Relaxed structures from a DFT study of interstitial As in InAl7N8 (Cm)

They can include metastable forms and reference structures, such as a clean host or a free molecule. Learned potentials proposed many of the starting structures, and made any amorphous part.

A periodic cell (Al56AsIn8N64, charge +1, atomic moments summing to 1.3 μB), relaxed in r2SCAN:
129
Lattice="-10.1702 -6.3149 -0.003 10.1702 -6.3149 0.003 0.0301 -6.3149 10.9582" pbc="T T T"
N -2.936 -9.457 0.027
Al 0.013 -9.5 0.005
In -5.063 -9.42 0.016
Al -6.002 -6.314 0.034
In -0.089 -6.314 0.046
N 2.071 -6.315 0.008
Al 5.053 -6.314 0.033
N 7.016 -6.314 0.02
In -5.063 -3.208 0.016
N -2.936 -3.171 0.028
Al 0.013 -3.128 0.006
N -2.447 -6.314 0.789
Al -2.534 -11.073 0.947
Al 2.536 -7.88 0.948
Al 2.536 -4.749 0.948
N -0.64 -10.955 1.006
Al 2.43 -10.952 1.025
Al -7.74 -7.992 1.021
Al 7.636 -7.87 0.95
N 4.427 -7.795 0.995
N 4.427 -4.833 0.995
N -0.64 -1.673 1.006
N -0.495 -8.104 1.064
N -5.892 -7.837 1.083
N -5.892 -4.79 1.083
N -0.495 -4.524 1.065
Al -2.339 -8.103 1.189
Al -2.339 -4.525 1.19
Al 5.066 -7.881 2.743
Al 5.066 -4.748 2.743
N -3.177 -11.068 2.751
Al 5.054 -11.063 2.776
Al -0.043 -11.033 2.777
N 1.856 -11.025 2.808
N -8.314 -7.919 2.805
Al -5.116 -7.881 2.773
N -3.207 -7.931 2.846
Al 0.06 -7.924 2.804
N 1.951 -7.912 2.784
N 6.993 -7.876 2.755
Al 10.127 -7.911 2.78
N -3.207 -4.697 2.846
Al 0.06 -4.704 2.804
N 1.951 -4.717 2.785
N -0.729 -9.471 3.539
N -5.809 -6.314 3.53
N 4.395 -6.315 3.513
N -0.729 -3.158 3.539
Al -2.508 -12.63 3.634
Al -2.499 -6.314 3.643
N -0.596 -12.629 3.67
Al 2.471 -12.63 3.666
Al -7.571 -9.474 3.67
N -5.665 -9.477 3.669
Al -2.617 -9.497 3.695
Al 2.599 -9.47 3.673
N 4.505 -9.467 3.672
Al 7.553 -9.447 3.699
N -0.567 -6.314 3.652
Al 2.517 -6.315 3.662
N -2.955 -12.63 5.464
Al -0.007 -12.63 5.512
N 1.939 -12.63 5.514
In -10.146 -9.47 5.48
N -8.045 -9.462 5.487
Al -5.111 -9.469 5.509
N -3.166 -9.459 5.5
In 0.024 -9.475 5.482
N 2.126 -9.483 5.49
Al 5.059 -9.476 5.512
N 7.004 -9.487 5.503
In -5.066 -6.315 5.48
N -2.961 -6.315 5.483
Al -0.028 -6.315 5.509
N 1.927 -6.315 5.502
In 5.098 -6.315 5.47
Al -2.523 -14.251 6.338
Al -2.523 -11.01 6.338
Al 2.573 -14.206 6.437
Al 2.573 -11.054 6.437
Al 7.628 -11.058 6.433
Al -7.625 -11.045 6.41
Al -2.542 -7.887 6.43
Al 2.545 -7.9 6.413
N -0.652 -14.092 6.494
N -0.652 -11.168 6.494
N -5.753 -10.937 6.466
N 4.446 -10.937 6.502
N -5.725 -8.007 6.499
N 4.417 -8.007 6.469
N -0.667 -7.784 6.478
N -0.668 -4.846 6.478
N -3.17 -14.265 8.115
N -3.17 -10.995 8.116
Al 0.056 -14.211 8.221
N 1.948 -14.198 8.241
Al 5.09 -14.227 8.247
N 1.948 -11.061 8.241
Al 10.141 -11.052 8.215
N -8.299 -11.037 8.206
Al -5.114 -11.036 8.198
Al 0.056 -11.049 8.221
Al 5.091 -11.032 8.247
Al -0.029 -7.893 8.211
N 1.872 -7.909 8.209
Al 5.057 -7.908 8.202
N 7.01 -11.03 8.254
N -3.161 -7.915 8.251
Al -2.404 -12.63 8.61
Al -7.697 -12.63 8.992
N -5.825 -12.63 9.029
N -0.612 -12.63 8.97
N -5.76 -9.488 9.011
N 4.41 -9.457 9.015
N -0.681 -6.315 8.994
Al -2.477 -15.774 9.124
N -0.564 -15.778 9.134
Al 2.52 -15.792 9.122
Al 2.599 -12.63 9.148
N 4.525 -12.63 9.147
Al 7.585 -12.63 9.13
Al -2.477 -9.486 9.124
N -0.564 -9.482 9.135
Al 2.521 -9.469 9.122
As -3.677 -12.626 10.546
In 0.046 -6.314 10.939
N 1.956 -15.78 10.955
N -7.948 -12.63 10.951
N 1.956 -9.48 10.955

A periodic cell (Al56AsIn8N64, charge +3), relaxed in r2SCAN:
129
Lattice="-10.1702 -6.3149 -0.003 10.1702 -6.3149 0.003 0.0301 -6.3149 10.9582" pbc="T T T"
N -2.932 -9.467 0.006
Al -0.029 -9.46 0.035
N 1.942 -9.45 0.03
N -3.142 -6.321 -0.002
N 2.13 -6.309 0.017
Al 5.05 -6.295 0.006
N 2.176 -3.064 0.184
Al 7.416 -7.799 0.902
Al -7.286 -7.694 0.87
Al -2.519 -11.025 0.952
Al 2.548 -11.012 0.953
N -0.643 -10.948 1.014
N -0.648 -7.993 1.019
Al -2.53 -7.895 0.956
Al 2.565 -7.894 0.964
N 4.494 -7.778 1.027
N -5.511 -7.735 0.993
N 4.495 -4.853 1.035
N -5.727 -4.846 1
Al -2.672 -4.836 1.017
Al 2.678 -4.832 0.975
N -0.803 -4.683 1.042
N -0.834 -1.635 0.988
As 1.027 -2.83 1.675
N -8.028 -7.978 2.627
Al -5.061 -11.057 2.772
Al 5.011 -11.093 2.773
N -3.177 -11.023 2.759
Al -0.02 -11.032 2.759
N 1.901 -11.045 2.76
Al -5.034 -7.863 2.779
N -3.145 -7.866 2.777
Al -0.009 -7.921 2.761
N 1.919 -7.908 2.765
Al 5.068 -7.87 2.795
N 7.103 -7.852 2.805
Al 9.216 -7.877 2.848
N -3.262 -4.801 2.796
Al -0.125 -4.773 2.796
N 1.912 -4.699 2.766
N -0.699 -9.476 3.528
N -5.835 -6.34 3.527
N 4.387 -6.303 3.533
N -0.881 -3.232 3.591
N -0.674 -12.592 3.697
Al 2.462 -12.618 3.663
Al -7.442 -9.512 3.745
N -5.591 -9.471 3.683
Al 2.574 -9.473 3.674
N 4.519 -9.467 3.678
Al -2.579 -9.441 3.664
Al -2.506 -6.341 3.688
N -0.587 -6.338 3.689
Al 2.492 -6.35 3.691
Al -2.595 -12.475 3.754
Al 7.405 -9.581 3.755
In 0.001 -15.774 5.489
N -3.021 -12.618 5.533
Al -0.043 -12.629 5.533
N 1.899 -12.634 5.489
In 5.085 -12.612 5.486
N -8.064 -9.458 5.478
Al -5.066 -9.458 5.541
N -3.133 -9.461 5.515
In -0.004 -9.464 5.492
N 2.111 -9.469 5.496
N -2.977 -6.295 5.497
Al -0.024 -6.308 5.538
N 1.929 -6.306 5.516
In 5.042 -6.314 5.525
Al 5.009 -9.472 5.565
N 6.947 -9.473 5.564
Al 2.542 -14.195 6.436
Al -7.635 -11.036 6.442
Al -2.541 -11.044 6.441
Al -2.534 -7.868 6.426
Al -2.564 -14.206 6.457
N -0.685 -14.093 6.493
N -0.668 -11.161 6.499
Al 2.518 -11.046 6.45
Al 7.625 -11.045 6.464
N -5.765 -10.91 6.486
N 4.388 -10.947 6.515
N -5.756 -7.996 6.479
N 4.391 -8.004 6.529
Al 2.521 -7.896 6.46
N -0.66 -7.769 6.505
N -0.664 -4.837 6.5
Al -0.011 -14.182 8.234
N 1.906 -14.176 8.237
Al 5.044 -14.191 8.22
N -8.264 -11.053 8.241
Al -0.028 -11.064 8.238
Al 10.16 -11.057 8.244
Al -5.122 -11.034 8.216
N -3.218 -11.049 8.221
Al 5.069 -11.02 8.242
N -3.217 -7.866 8.219
Al -0.031 -7.864 8.246
N -3.182 -14.222 8.259
N 1.881 -11.041 8.282
N 6.985 -11.013 8.256
N 1.882 -7.872 8.281
Al 5.078 -7.909 8.253
N -0.702 -12.62 9.007
N -5.784 -9.456 8.988
Al -2.613 -9.461 8.98
N 4.363 -9.465 9.027
N -0.71 -6.307 9.022
Al -2.468 -15.776 9.133
N -0.552 -15.776 9.145
Al 2.483 -15.77 9.126
Al -7.572 -12.604 9.107
N -5.659 -12.619 9.136
Al -2.584 -12.628 9.116
Al 2.586 -12.622 9.125
N 4.497 -12.612 9.145
Al 7.572 -12.599 9.117
N -0.685 -9.466 9.091
Al 2.488 -9.452 9.135
In -4.997 -15.804 10.938
In -10.105 -12.622 10.947
Al -5.004 -12.59 10.938
In -5.09 -9.477 10.928
N -2.887 -9.478 10.937
Al -0.918 -9.514 10.913
N -7.997 -12.586 10.95
In 0.039 -12.621 10.95
N 6.999 -12.574 10.957

A periodic cell (Al56AsIn8N64, charge +5), relaxed in r2SCAN:
129
Lattice="-10.1702 -6.3149 -0.003 10.1702 -6.3149 0.003 0.0301 -6.3149 10.9582" pbc="T T T"
N -2.932 -9.457 0.003
Al 0.037 -9.45 -0.001
N 1.979 -9.467 0.026
N -7.997 -6.315 0.005
Al -5.085 -6.315 0.026
N -3.123 -6.315 0.016
N -2.931 -3.174 0.003
Al 0.037 -3.179 -0.001
N 1.979 -3.164 0.026
N 7.178 -6.315 0.123
Al -2.341 -10.976 0.837
Al 7.829 -7.969 0.839
Al -7.586 -7.881 0.95
Al -2.494 -7.872 0.939
Al -2.494 -4.758 0.939
Al 2.585 -11.064 0.952
N -0.542 -10.924 0.996
N -0.593 -7.998 1.004
Al 2.488 -7.961 1.01
N -5.71 -7.803 1.01
N -5.709 -4.826 1.009
Al 2.489 -4.67 1.01
N -0.593 -4.631 1.004
N -0.542 -1.705 0.995
N 4.514 -7.697 1.068
N 4.514 -4.934 1.067
Al 5.926 -6.316 1.475
N -3.239 -11.215 2.704
Al 0.045 -10.984 2.727
N -3.156 -7.879 2.744
Al -5.069 -7.842 2.745
N 6.93 -7.73 2.706
Al -5.069 -4.789 2.744
N -3.156 -4.753 2.744
Al 0.044 -1.647 2.727
N 1.916 -11.054 2.77
N -8.255 -7.891 2.767
Al -0.007 -7.909 2.765
N 1.938 -7.929 2.794
Al -0.007 -4.721 2.765
N 1.939 -4.701 2.795
Al -5.303 -10.948 2.901
Al 4.868 -7.997 2.904
N -0.725 -9.49 3.512
N -5.773 -6.315 3.521
N 4.393 -6.315 3.515
N -0.726 -3.14 3.511
N -0.645 -12.63 3.642
As -2.467 -12.631 3.681
Al 2.528 -12.63 3.659
N 4.49 -9.555 3.71
Al 7.589 -9.553 3.687
Al 2.561 -9.526 3.696
Al -7.609 -9.419 3.693
N -5.681 -9.391 3.707
Al -2.581 -9.394 3.683
Al -2.47 -6.316 3.662
N -0.544 -6.315 3.667
Al 2.44 -6.315 3.691
N -2.981 -12.63 5.399
N 1.931 -12.63 5.489
N -8.057 -9.478 5.49
N -3.152 -9.473 5.486
In 0.013 -9.46 5.486
N 2.113 -9.467 5.493
N 7.018 -9.473 5.489
In -5.057 -6.316 5.478
N -2.948 -6.316 5.477
Al -0.004 -6.315 5.533
N 1.961 -6.315 5.521
In 5.024 -6.315 5.535
In 0.013 -3.17 5.485
Al 0.024 -12.63 5.58
Al 5.073 -9.502 5.554
Al -5.097 -9.444 5.551
Al -2.523 -14.261 6.442
Al 2.557 -14.222 6.414
Al 7.653 -11.074 6.45
Al -2.523 -11 6.442
Al 2.557 -11.038 6.414
Al -2.517 -7.872 6.447
N -0.675 -14.094 6.466
N -0.674 -11.166 6.466
Al -7.62 -11.042 6.453
N 4.428 -10.95 6.491
N -5.726 -10.918 6.501
N -5.743 -7.995 6.488
N 4.444 -8.026 6.503
Al 2.551 -7.903 6.455
N -0.645 -7.781 6.498
N -0.645 -4.849 6.498
N -3.155 -14.222 8.221
Al -0.02 -14.215 8.213
N 1.88 -14.227 8.2
Al -5.073 -11.03 8.25
N -3.154 -11.039 8.221
Al -0.02 -11.045 8.213
N 1.88 -11.033 8.2
Al 5.086 -11.029 8.216
Al -5.084 -7.918 8.213
Al 0.018 -7.87 8.237
Al 0.017 -4.76 8.237
N -8.239 -11.073 8.252
N 6.995 -11.042 8.259
N -3.175 -7.903 8.256
N 1.932 -7.873 8.255
Al 5.097 -7.916 8.253
Al 2.479 -12.63 8.929
N -0.663 -12.63 8.984
N 4.408 -12.631 9.013
N -5.766 -9.456 9.018
N 4.404 -9.49 9.021
N -0.696 -6.315 9.01
Al -2.465 -15.787 9.11
N -0.552 -15.792 9.14
Al 2.517 -15.794 9.115
Al -7.532 -12.63 9.125
N -5.615 -12.63 9.141
Al -2.566 -12.631 9.121
Al 7.592 -12.63 9.134
Al -2.464 -9.473 9.11
N -0.551 -9.468 9.14
Al 2.517 -9.467 9.115
Al 4.181 -12.63 10.792
In -5.007 -15.799 10.948
In -10.054 -12.629 10.913
In 0.061 -12.63 10.924
N 2.292 -12.63 10.939
In -5.006 -9.461 10.947

A periodic cell (Al56AsIn8N64, atomic moments summing to 0.6 μB), relaxed in r2SCAN:
129
Lattice="-10.1702 -6.3149 -0.003 10.1702 -6.3149 0.003 0.0301 -6.3149 10.9582" pbc="T T T"
N -2.932 -9.457 0.017
Al 0.012 -9.509 -0.001
In -5.06 -9.405 0.017
In -0.152 -6.314 0.044
N 2.049 -6.315 0.003
Al 5.044 -6.314 0.028
N 7.009 -6.315 0.011
In -5.06 -3.222 0.016
N -2.932 -3.172 0.017
Al 0.012 -3.12 -0.001
Al -5.92 -6.314 0.066
N -2.322 -6.315 0.768
Al -2.536 -11.071 0.934
Al 2.52 -7.88 0.938
Al 7.634 -7.874 0.937
Al 2.52 -4.75 0.938
N -0.643 -10.968 0.997
Al 2.425 -10.958 1.018
Al -7.745 -7.986 1.015
N 4.419 -7.797 0.986
N 4.419 -4.83 0.986
N -0.643 -1.661 0.997
N -0.47 -8.14 1.076
N -5.92 -7.86 1.105
N -5.92 -4.768 1.105
N -0.471 -4.488 1.077
Al -2.329 -8.078 1.176
Al -2.329 -4.551 1.176
N -3.181 -11.07 2.74
Al 5.061 -7.882 2.735
N 6.99 -7.875 2.742
Al 5.061 -4.747 2.735
Al 5.053 -11.058 2.773
Al -0.051 -11.033 2.768
N 1.845 -11.026 2.807
N -8.326 -7.918 2.803
Al -5.118 -7.886 2.77
N -3.215 -7.943 2.837
Al 0.064 -7.932 2.8
N 1.956 -7.914 2.786
Al 10.119 -7.912 2.772
N -3.215 -4.687 2.837
Al 0.064 -4.697 2.8
N 1.956 -4.715 2.786
N -0.732 -9.476 3.541
N -5.812 -6.315 3.528
N 4.397 -6.315 3.511
N -0.732 -3.154 3.542
Al -2.511 -12.63 3.622
Al -2.501 -6.315 3.599
N -0.563 -6.315 3.645
N -0.6 -12.63 3.662
Al 2.468 -12.63 3.66
Al -7.57 -9.471 3.665
N -5.667 -9.481 3.673
Al -2.619 -9.496 3.683
Al 2.601 -9.473 3.668
N 4.503 -9.463 3.675
Al 7.551 -9.449 3.686
Al 2.519 -6.315 3.657
N -2.954 -12.631 5.448
Al -0.008 -12.63 5.503
N 1.94 -12.63 5.509
In -10.142 -9.474 5.475
N -8.041 -9.464 5.485
Al -5.107 -9.47 5.507
N -3.164 -9.459 5.486
In 0.028 -9.472 5.477
N 2.129 -9.482 5.488
Al 5.063 -9.475 5.51
N 7.006 -9.487 5.49
In -5.061 -6.315 5.473
N -2.954 -6.316 5.461
Al -0.029 -6.315 5.498
N 1.93 -6.315 5.498
In 5.103 -6.315 5.47
Al -2.517 -14.249 6.33
Al -2.517 -11.012 6.329
Al 2.572 -14.206 6.434
Al 2.572 -11.054 6.433
Al 7.628 -11.058 6.42
Al -7.621 -11.047 6.41
Al -2.542 -7.887 6.417
Al 2.549 -7.899 6.413
N -0.645 -14.095 6.478
N -0.645 -11.166 6.478
N -5.752 -10.936 6.463
N 4.446 -10.939 6.498
N -5.725 -8.006 6.495
N 4.418 -8.009 6.466
N -0.666 -7.781 6.472
N -0.667 -4.849 6.473
N -3.167 -14.283 8.081
N -3.167 -10.977 8.08
Al 0.045 -14.205 8.214
N 1.943 -14.2 8.235
Al 5.089 -14.229 8.245
Al 0.044 -11.055 8.214
N 1.943 -11.06 8.235
Al 10.142 -11.054 8.21
N -8.298 -11.042 8.204
Al -5.101 -11.042 8.197
Al 5.089 -11.031 8.245
N 7.008 -11.034 8.243
N -3.163 -7.911 8.24
Al -0.028 -7.892 8.207
N 1.872 -7.904 8.207
Al 5.069 -7.904 8.2
Al -2.452 -12.63 8.649
N -0.628 -12.63 8.944
Al -7.676 -12.63 9.004
N -5.816 -12.63 9.017
N -5.759 -9.489 9.008
N 4.411 -9.456 9.011
N -0.686 -6.316 8.987
Al -2.482 -15.767 9.11
N -0.566 -15.781 9.124
Al 2.521 -15.794 9.117
Al 2.586 -12.63 9.149
N 4.516 -12.63 9.141
Al 7.582 -12.63 9.122
Al -2.482 -9.493 9.109
N -0.567 -9.479 9.124
Al 2.521 -9.466 9.117
As -3.651 -12.627 10.565
N 1.953 -15.786 10.944
N -7.94 -12.63 10.95
N 1.953 -9.473 10.944
In 0.056 -6.315 10.928

A periodic cell (Al56AsIn8N64, charge +2, atomic moments summing to 0.6 μB), relaxed in r2SCAN:
129
Lattice="-10.1702 -6.3149 -0.003 10.1702 -6.3149 0.003 0.0301 -6.3149 10.9582" pbc="T T T"
N -2.913 -9.469 0.007
Al -0.008 -9.464 0.038
N 1.968 -9.453 0.029
In -10.109 -6.358 0.025
In 0.026 -6.281 0.006
N 2.156 -6.314 0.028
Al -0.974 -3.13 0.006
N 2.398 -3.124 0.145
Al -2.504 -11.035 0.946
Al 7.295 -7.781 0.919
Al -7.22 -7.682 0.868
N -0.621 -10.956 1.006
Al 2.562 -11.019 0.957
N -0.623 -7.988 1.015
Al -2.511 -7.899 0.957
Al 2.583 -7.898 0.973
N 4.528 -7.788 1.033
N -5.446 -7.732 0.993
N -5.714 -4.864 1.009
Al -2.655 -4.833 1.019
Al 2.701 -4.829 1.016
N -0.799 -4.66 1.039
N -1.044 -1.54 0.987
N 4.527 -4.879 1.061
As 1.072 -2.678 1.458
N -7.947 -7.991 2.633
Al -5.038 -11.077 2.787
N 1.916 -11.061 2.764
Al 5.033 -11.102 2.779
N -3.149 -11.033 2.765
Al -0.008 -11.038 2.756
Al -5.011 -7.877 2.785
N -3.115 -7.867 2.783
Al 0.016 -7.91 2.759
N 1.946 -7.93 2.773
Al 5.076 -7.888 2.817
N 7.065 -7.861 2.846
Al 9.221 -7.873 2.813
N -3.245 -4.803 2.799
N 1.96 -4.77 2.802
Al -0.022 -4.716 2.76
N -0.673 -9.473 3.529
N -5.804 -6.348 3.532
N 4.412 -6.324 3.553
N -0.851 -3.216 3.568
N -0.662 -12.597 3.7
Al 2.487 -12.648 3.651
Al -7.449 -9.538 3.698
N -5.57 -9.489 3.683
Al 2.589 -9.493 3.678
N 4.525 -9.487 3.688
Al -2.556 -9.445 3.665
Al 2.514 -6.363 3.701
Al -2.462 -6.333 3.682
N -0.545 -6.31 3.674
Al -2.585 -12.49 3.763
Al 7.437 -9.583 3.754
In 0.025 -15.772 5.466
In -5.103 -12.639 5.534
N -2.994 -12.619 5.548
Al -0.023 -12.631 5.532
N 1.919 -12.643 5.486
N -8.041 -9.468 5.463
Al -5.053 -9.468 5.532
N -3.111 -9.464 5.518
In 0.018 -9.464 5.495
N 2.132 -9.481 5.503
In -5.053 -6.308 5.481
N -2.943 -6.301 5.495
Al 0.006 -6.306 5.53
N 1.956 -6.327 5.534
Al 5.037 -9.488 5.567
N 6.977 -9.482 5.567
Al 2.563 -14.208 6.424
Al -7.618 -11.041 6.434
Al -2.515 -11.043 6.447
Al -2.507 -7.872 6.43
Al -2.535 -14.212 6.459
N -0.659 -14.098 6.494
N -0.641 -11.16 6.509
Al 2.542 -11.059 6.451
Al 7.661 -11.052 6.463
N 4.415 -10.962 6.515
N -5.745 -10.918 6.487
N -5.734 -8.004 6.476
N 4.419 -8.019 6.531
Al 2.545 -7.91 6.471
N -0.632 -7.768 6.512
N -0.629 -4.835 6.499
Al -5.051 -14.231 8.248
Al 0.013 -14.182 8.235
N 1.928 -14.18 8.233
Al 5.064 -14.196 8.216
N -8.24 -11.061 8.237
Al 10.185 -11.064 8.25
Al -5.098 -11.039 8.213
N -3.193 -11.05 8.223
Al 5.106 -11.034 8.238
N -3.197 -7.87 8.222
N -3.144 -14.22 8.261
Al -0.003 -11.049 8.255
N 1.908 -11.04 8.282
N 7.02 -11.02 8.251
Al -0.004 -7.866 8.261
N 1.913 -7.889 8.292
N -0.668 -12.616 9.011
N -5.771 -9.462 8.977
Al -2.599 -9.463 8.999
N 4.431 -9.475 9.009
N -0.681 -6.308 9.039
Al -2.445 -15.78 9.138
N -0.526 -15.777 9.145
Al 2.498 -15.776 9.119
Al -7.547 -12.611 9.106
N -5.628 -12.625 9.132
Al -2.548 -12.626 9.118
Al 2.598 -12.621 9.131
N 4.505 -12.621 9.137
Al 7.597 -12.602 9.127
N -0.673 -9.456 9.124
Al 2.555 -9.465 9.149
N -7.96 -12.579 10.941
Al -4.965 -12.592 10.935
N 6.966 -12.548 10.937
In -5.101 -9.494 10.923
N -2.92 -9.49 10.939
N -3.079 -12.632 10.952
Al 5.072 -12.606 10.958
In 5.179 -9.514 10.954

A periodic cell (Al56AsIn8N64, charge +4, atomic moments summing to 0.8 μB), relaxed in r2SCAN:
129
Lattice="-10.1702 -6.3149 -0.003 10.1702 -6.3149 0.003 0.0301 -6.3149 10.9582" pbc="T T T"
Al 0.019 -9.461 0.013
N 1.962 -9.474 0.026
N -8.014 -6.315 0.007
Al -5.087 -6.315 0.024
N -3.128 -6.315 0.012
Al 0.02 -3.168 0.013
N 1.963 -3.156 0.027
N 7.153 -6.315 0.139
Al -2.385 -10.954 0.863
Al 7.785 -7.993 0.864
Al -2.506 -7.87 0.939
Al -2.506 -4.76 0.939
Al 2.582 -11.064 0.953
N -0.571 -10.926 1.02
N -0.605 -7.998 1.009
Al 2.479 -7.962 1.005
Al -7.589 -7.88 0.951
N -5.713 -7.801 1.006
N -5.713 -4.827 1.006
Al 2.481 -4.668 1.007
N -0.605 -4.63 1.009
N -0.571 -1.702 1.019
N 4.464 -7.707 1.052
N 4.467 -4.923 1.054
Al 5.927 -6.318 1.535
N -3.34 -11.055 2.612
N 6.823 -7.9 2.606
Al 0.058 -10.995 2.747
N -3.164 -7.868 2.744
Al -5.078 -7.839 2.747
Al -5.078 -4.792 2.746
N -3.164 -4.765 2.743
Al 0.056 -1.632 2.747
N 1.93 -11.046 2.766
N -8.241 -7.898 2.764
Al -0.02 -7.913 2.771
N 1.926 -7.928 2.794
Al -0.02 -4.715 2.771
N 1.925 -4.701 2.795
Al -5.288 -10.91 2.876
Al 4.879 -8.038 2.876
N -0.736 -9.496 3.513
N -5.78 -6.316 3.524
N 4.419 -6.316 3.477
N -0.738 -3.132 3.512
Al 7.556 -9.524 3.648
Al -2.612 -9.421 3.648
As -2.387 -12.633 3.715
N -0.471 -12.626 3.718
Al 2.518 -12.629 3.666
N 4.468 -9.569 3.721
Al 2.556 -9.523 3.7
Al -7.614 -9.421 3.697
N -5.702 -9.378 3.718
Al -2.482 -6.315 3.661
N -0.555 -6.314 3.669
Al 2.455 -6.315 3.677
N -2.953 -12.628 5.467
N 1.97 -12.629 5.517
N -8.065 -9.478 5.496
N -3.15 -9.477 5.481
In 0.002 -9.46 5.485
N 2.106 -9.466 5.499
N 7.02 -9.467 5.484
Al -5.094 -9.45 5.549
In -5.068 -6.315 5.48
N -2.958 -6.315 5.479
Al -0.008 -6.314 5.529
N 1.96 -6.315 5.51
In 5.061 -6.314 5.501
In 0.001 -3.169 5.484
Al 0.064 -12.628 5.603
Al 5.076 -9.495 5.552
Al -2.512 -14.255 6.449
Al 2.567 -14.228 6.425
Al 7.646 -11.07 6.444
Al -7.618 -11.047 6.447
Al 2.567 -11.031 6.426
Al -2.524 -7.873 6.442
Al 2.553 -7.897 6.45
N -0.658 -14.096 6.483
N -0.658 -11.162 6.484
Al -2.512 -11.003 6.451
N -5.726 -10.931 6.491
N 4.436 -10.942 6.497
N -5.735 -8.003 6.494
N 4.445 -8.012 6.494
N -0.649 -7.777 6.501
N -0.65 -4.851 6.5
N -3.156 -14.223 8.225
Al -0.016 -14.218 8.225
N 1.883 -14.229 8.21
N -8.242 -11.075 8.248
Al -5.074 -11.033 8.243
N -3.156 -11.036 8.225
Al -0.016 -11.041 8.226
N 1.884 -11.03 8.21
Al 5.086 -11.025 8.222
Al -5.084 -7.919 8.219
Al 0.013 -7.865 8.24
Al 5.096 -7.911 8.245
Al 0.012 -4.763 8.24
N 6.994 -11.043 8.26
N -3.176 -7.901 8.257
N 1.929 -7.869 8.251
Al 2.478 -12.63 8.94
N -0.663 -12.629 8.991
N 4.407 -12.63 9.016
N -5.772 -9.463 9.016
N 4.399 -9.482 9.019
N -0.702 -6.315 9.02
Al -2.466 -15.786 9.107
N -0.552 -15.797 9.146
Al 2.511 -15.798 9.119
Al -7.541 -12.629 9.129
N -5.622 -12.63 9.14
Al -2.568 -12.63 9.12
Al -2.465 -9.474 9.106
N -0.551 -9.461 9.146
Al 2.511 -9.461 9.12
Al 7.584 -12.63 9.153
Al 4.186 -12.629 10.801
In -5.008 -15.804 10.949
N -2.905 -15.755 10.94
In -10.08 -12.629 10.935
In 0.056 -12.629 10.933
N 2.275 -12.629 10.932
In -5.008 -9.455 10.948
N -2.904 -9.506 10.937

A periodic cell (Al28AsIn4N32, charge -1), relaxed in r2SCAN:
65
Lattice="-5.0701 6.3149 5.4776 5.0701 6.3149 -5.4776 -5.1002 6.3149 -5.4806" pbc="T T T"
Al -0.013 10.984 -8.154
N -0.754 9.411 -7.445
Al -2.532 12.581 -7.353
Al -2.634 9.383 -7.255
N -0.618 12.586 -7.303
Al -2.61 15.786 -7.287
Al 2.553 9.209 -7.185
N 2.822 7.228 -6.055
Al -0.805 6.314 -5.453
In -0.005 9.353 -5.487
N -3.208 9.456 -5.463
In -5.058 12.612 -5.5
N -2.962 12.591 -5.523
Al -0.054 12.588 -5.454
N -3.219 15.753 -5.496
Al -5.107 9.49 -5.44
N 2.064 9.584 -5.392
Al -2.54 11 -4.59
Al -2.55 14.202 -4.634
Al 2.707 8.09 -4.451
N -5.754 10.953 -4.47
N -0.681 11.09 -4.54
N -5.785 14.284 -4.515
N -5.674 17.208 -4.456
N -0.919 7.847 -4.399
Al -2.769 7.923 -4.443
N -5.554 8.071 -4.348
N -3.262 14.178 -2.918
Al -0.032 7.818 -2.766
Al 0.018 10.946 -2.822
N -3.164 10.991 -2.784
Al -5.155 14.168 -2.775
Al -0.077 4.68 -2.706
N 1.923 7.889 -2.693
Al -5.111 11.049 -2.71
N -3.214 4.62 -2.627
N 1.87 4.625 -2.624
Al -5.079 7.899 -2.608
N -3.209 7.859 -2.606
N -0.526 12.536 -2.17
Al -2.443 12.641 -2.126
N -0.712 6.265 -1.959
N -5.796 9.489 -1.916
Al -7.761 12.589 -1.901
N -5.878 12.622 -1.915
N -0.603 3.07 -1.795
Al -2.607 6.235 -1.8
Al -2.491 9.439 -1.817
N -0.584 9.428 -1.84
In -0.202 12.662 -0.075
N -3.178 6.279 0.035
N -2.937 9.333 0.014
Al -0.027 9.42 -0.007
In -5.034 9.543 0.02
N -8.038 12.594 0.015
As -3.567 12.41 0.166
N -5.746 7.788 0.941
Al -2.541 7.796 0.936
Al -2.53 4.774 0.968
Al -7.789 10.94 1.029
Al -2.423 10.73 1.137
N -5.937 11.07 1.088
N -3.176 4.682 2.738
Al -5.072 7.865 2.679
N -3.194 7.868 2.725

A periodic cell (Al28AsIn4N32, charge -1), relaxed in r2SCAN:
65
Lattice="-5.0701 6.3149 5.4776 5.0701 6.3149 -5.4776 -5.1002 6.3149 -5.4806" pbc="T T T"
Al 0.035 11.003 -8.122
N -0.719 9.436 -7.409
Al -2.481 12.61 -7.304
N -0.59 12.594 -7.296
Al -2.616 9.408 -7.249
N -3.049 6.315 -5.476
In 0.077 9.323 -5.458
N -3.294 9.484 -5.512
N 2.22 9.559 -5.494
In -5.004 12.607 -5.515
N -2.904 12.609 -5.468
Al -5.046 15.709 -5.48
N -3.14 15.788 -5.465
Al -0.643 6.498 -5.322
N 0.973 7.211 -4.856
Al -2.485 10.953 -4.634
Al -2.475 14.248 -4.62
Al -2.887 7.953 -4.472
N -0.61 11.12 -4.537
N -5.7 14.263 -4.474
N -5.707 8.029 -4.431
Al 2.551 8.063 -4.391
N -5.725 10.979 -4.449
N -5.551 17.134 -4.404
N -1.128 8.05 -4.297
Al 0.051 7.83 -2.859
N -3.116 10.941 -2.868
Al -0.016 4.756 -2.751
Al 0.045 10.998 -2.792
N -3.149 14.247 -2.822
N -3.167 4.711 -2.658
N 1.925 4.682 -2.656
Al -5.056 11.068 -2.704
Al -5.088 14.194 -2.722
Al -5.144 7.914 -2.646
N -3.29 7.873 -2.617
N 2.007 7.924 -2.564
Al -2.424 12.607 -2.278
N -0.566 12.619 -2.119
N -0.671 6.319 -1.974
N -0.57 3.14 -1.86
Al -2.428 9.403 -1.87
N -5.752 9.524 -1.92
Al -7.666 12.619 -1.858
Al -2.465 3.146 -1.844
Al -2.574 6.312 -1.82
Al -7.624 9.518 -1.777
N -0.515 9.453 -1.824
N -5.764 12.651 -1.816
As -3.082 12.243 -0.17
Al -0.091 3.192 0.011
Al -5.07 6.309 0.019
N -3.127 6.277 0.022
N -2.842 9.302 -0.002
In -4.938 9.636 0.005
In -0.205 12.586 -0.039
N -5.672 7.843 0.932
Al -2.469 7.775 0.939
Al -2.485 4.767 0.951
Al -7.742 11.028 0.988
N -5.887 11.174 1.054
Al -2.293 10.654 1.178
N -3.137 4.727 2.741
Al -5.024 7.91 2.675
N -3.138 7.88 2.726
